Relaxed surfaces of Fe2Mo3O12 (Pbcn)

Miller indices refer to the conventional cell with roughly a = 13.2 Å, b = 9.5 Å, c = 9.5 Å. A slab's termination, or an adsorbate's site, needn't be the most stable one. Unless it was free, the lattice is the bulk crystal's, which may come from another functional.

A (100) slab with H added as an adsorbate (8 Fe, 1 H, 12 Mo and 48 O atoms, net moment 0.4 μB), relaxed in r2SCAN with the first 48 atoms held:
69
Lattice="9.2994 0 0 0 9.365 0 0 0 27.182" pbc="T T F"
O 6.232 4.332 5.984
O 3.157 9.074 5.956
O 3.462 6.413 6.947
O 5.798 1.695 7.002
Mo 5.482 3.455 7.213
O 3.704 3.735 7.191
Mo 3.83 8.156 7.2
O 5.618 8.377 7.252
O 8.396 1.601 7.731
Fe 6.854 0.336 7.816
Fe 2.46 5.03 7.793
O 0.89 6.249 7.761
O 1.137 3.601 8.026
O 8.216 8.313 8.035
O 6.135 3.978 8.797
O 3.128 8.668 8.766
Mo 0.186 2.385 8.877
Mo 9.116 7.066 8.898
O 1.246 1.192 9.628
O 2.944 5.285 9.618
O 8.008 5.906 9.63
O 6.417 0.59 9.651
O 8.509 3.161 10.126
O 0.803 7.812 10.161
Fe 6.986 4.423 10.477
Fe 2.317 9.108 10.468
O 3.843 0.998 10.887
O 5.467 5.659 10.958
Mo 5.58 1.183 11.112
Mo 3.726 5.871 11.111
O 3.352 7.577 11.334
O 5.981 2.878 11.359
O 1.523 0.242 12.218
O 7.839 4.9 12.204
O 6.111 0.218 12.478
O 3.127 4.925 12.464
O 1.298 2.894 13.348
O 7.968 7.56 13.323
Mo 0.923 1.189 13.571
Mo 8.369 5.865 13.57
O 8.482 0.976 13.724
O 0.807 5.681 13.795
Fe 2.333 4.425 14.214
Fe 6.963 9.106 14.205
O 3.847 3.13 14.521
O 5.44 7.844 14.555
O 5.941 1.224 15.052
O 3.404 5.874 15.054
O 7.544 5.256 15.026
O 1.673 0.62 15.094
Mo 4.826 2.379 15.78
Mo 4.464 7.069 15.798
O 7.811 8.586 15.911
O 1.51 3.983 16.008
O 5.701 3.623 16.681
O 3.474 8.255 16.66
Fe 7.044 5.018 16.846
Fe 2.206 0.328 16.886
O 3.74 1.558 16.912
O 5.569 6.331 16.966
O 8.329 3.52 17.263
Mo 0.754 3.472 17.498
Mo 8.447 8.06 17.487
O 0.887 8.498 17.596
O 8.293 6.252 17.695
O 1.23 1.827 17.848
O 7.597 8.844 18.719
O 1.21 4.61 18.896
H 0.692 5.431 18.931

A (100) slab (8 Fe, 12 Mo and 48 O atoms), relaxed in HSE06+D4 with the first 48 atoms held:
68
Lattice="9.2994 0 0 0 9.365 0 0 0 27.182" pbc="T T F"
O 6.232 4.332 5.984
O 3.157 9.074 5.956
O 3.462 6.413 6.947
O 5.798 1.695 7.002
Mo 5.482 3.455 7.213
O 3.704 3.735 7.191
Mo 3.83 8.156 7.2
O 5.618 8.377 7.252
O 8.396 1.601 7.731
Fe 6.854 0.336 7.816
Fe 2.46 5.03 7.793
O 0.89 6.249 7.761
O 1.137 3.601 8.026
O 8.216 8.313 8.035
O 6.135 3.978 8.797
O 3.128 8.668 8.766
Mo 0.186 2.385 8.877
Mo 9.116 7.066 8.898
O 1.246 1.192 9.628
O 2.944 5.285 9.618
O 8.008 5.906 9.63
O 6.417 0.59 9.651
O 8.509 3.161 10.126
O 0.803 7.812 10.161
Fe 6.986 4.423 10.477
Fe 2.317 9.108 10.468
O 3.843 0.998 10.887
O 5.467 5.659 10.958
Mo 5.58 1.183 11.112
Mo 3.726 5.871 11.111
O 3.352 7.577 11.334
O 5.981 2.878 11.359
O 1.523 0.242 12.218
O 7.839 4.9 12.204
O 6.111 0.218 12.478
O 3.127 4.925 12.464
O 1.298 2.894 13.348
O 7.968 7.56 13.323
Mo 0.923 1.189 13.571
Mo 8.369 5.865 13.57
O 8.482 0.976 13.724
O 0.807 5.681 13.795
Fe 2.333 4.425 14.214
Fe 6.963 9.106 14.205
O 3.847 3.13 14.521
O 5.44 7.844 14.555
O 5.941 1.224 15.052
O 3.404 5.874 15.054
O 1.706 0.598 15.035
O 7.534 5.269 15.004
Mo 4.835 2.377 15.759
Mo 4.462 7.06 15.781
O 1.52 3.977 15.909
O 7.814 8.652 15.88
O 5.73 3.609 16.621
O 3.519 8.265 16.628
Fe 7.092 5.002 16.842
Fe 2.194 0.33 16.862
O 3.77 1.553 16.875
O 5.542 6.266 16.905
Mo 0.816 3.457 17.45
O 8.34 3.685 17.386
Mo 8.472 8.123 17.439
O 0.938 8.405 17.447
O 8.145 6.377 17.637
O 1.193 1.727 17.688
O 1.48 4.361 18.688
O 7.734 8.987 18.664

A (100) slab with H added as an adsorbate (8 Fe, 1 H, 12 Mo and 48 O atoms, net moment 1 μB), relaxed in HSE06+D4 with the first 48 atoms held:
69
Lattice="9.2994 0 0 0 9.365 0 0 0 27.182" pbc="T T F"
O 6.232 4.332 5.984
O 3.157 9.074 5.956
O 3.462 6.413 6.947
O 5.798 1.695 7.002
Mo 5.482 3.455 7.213
O 3.704 3.735 7.191
Mo 3.83 8.156 7.2
O 5.618 8.377 7.252
O 8.396 1.601 7.731
Fe 6.854 0.336 7.816
Fe 2.46 5.03 7.793
O 0.89 6.249 7.761
O 1.137 3.601 8.026
O 8.216 8.313 8.035
O 6.135 3.978 8.797
O 3.128 8.668 8.766
Mo 0.186 2.385 8.877
Mo 9.116 7.066 8.898
O 1.246 1.192 9.628
O 2.944 5.285 9.618
O 8.008 5.906 9.63
O 6.417 0.59 9.651
O 8.509 3.161 10.126
O 0.803 7.812 10.161
Fe 6.986 4.423 10.477
Fe 2.317 9.108 10.468
O 3.843 0.998 10.887
O 5.467 5.659 10.958
Mo 5.58 1.183 11.112
Mo 3.726 5.871 11.111
O 3.352 7.577 11.334
O 5.981 2.878 11.359
O 1.523 0.242 12.218
O 7.839 4.9 12.204
O 6.111 0.218 12.478
O 3.127 4.925 12.464
O 1.298 2.894 13.348
O 7.968 7.56 13.323
Mo 0.923 1.189 13.571
Mo 8.369 5.865 13.57
O 8.482 0.976 13.724
O 0.807 5.681 13.795
Fe 2.333 4.425 14.214
Fe 6.963 9.106 14.205
O 3.847 3.13 14.521
O 5.44 7.844 14.555
O 5.941 1.224 15.052
O 3.404 5.874 15.054
O 7.556 5.288 14.984
O 1.662 0.64 15.081
Mo 4.828 2.371 15.763
Mo 4.445 7.083 15.778
O 7.802 8.593 15.903
O 1.556 3.972 15.988
O 3.437 8.272 16.607
O 5.676 3.587 16.661
Fe 2.21 0.333 16.869
O 3.754 1.538 16.88
Fe 7.032 5.018 16.904
O 5.488 6.377 16.957
O 8.396 3.434 17.185
Mo 0.778 3.462 17.458
Mo 8.444 8.092 17.471
O 0.876 8.555 17.56
O 8.319 6.318 17.71
O 1.311 1.853 17.853
O 7.596 8.88 18.681
O 1.106 4.668 18.812
H 0.512 5.441 18.79
